Relaxed point defects in Tm (P63/mmc)

Each is one defect in a periodic cell, named by the atoms that it adds and removes. Nearby atoms may have rearranged, and its site needn't be the most stable one. Unless it was free, the lattice is the bulk crystal's, which may come from another functional.

One interstitial H atom (HTm36, net moment 20.4 μB), relaxed in r2SCAN with the lattice free:
37
Lattice="5.301 9.1816 0 5.301 -9.1816 0 0 0 -11.3328" pbc="T T T"
H 1.769 1.02 -10.531
Tm 5.303 -7.142 -9.941
Tm 3.533 -4.083 -9.921
Tm 7.07 -4.073 -9.929
Tm 1.769 -1.021 -9.941
Tm 5.31 -1.024 -9.929
Tm 8.831 -1.024 -9.929
Tm 3.537 2.04 -9.941
Tm 7.07 2.043 -9.921
Tm 5.306 5.099 -9.921
Tm 5.303 -5.108 -7.094
Tm 3.531 -2.038 -7.094
Tm 7.07 -2.041 -7.091
Tm 5.298 1.023 -7.094
Tm 8.843 1.023 -7.094
Tm 3.537 4.074 -7.094
Tm 7.07 4.08 -7.096
Tm 5.309 7.144 -7.094
Tm 1.769 1.02 -7.017
Tm 3.537 -4.08 -4.257
Tm 7.07 -4.087 -4.259
Tm 5.298 -1.018 -4.259
Tm 8.842 -1.018 -4.259
Tm 7.07 2.038 -4.257
Tm 5.302 5.101 -4.257
Tm 5.295 -7.137 -4.249
Tm 1.769 -1.03 -4.249
Tm 3.545 2.045 -4.249
Tm 5.301 -5.098 -1.424
Tm 3.538 -2.044 -1.424
Tm 7.07 -2.041 -1.439
Tm 1.769 1.02 -1.381
Tm 5.307 1.02 -1.424
Tm 8.833 1.02 -1.424
Tm 3.538 4.084 -1.424
Tm 7.07 4.08 -1.429
Tm 5.301 7.137 -1.424
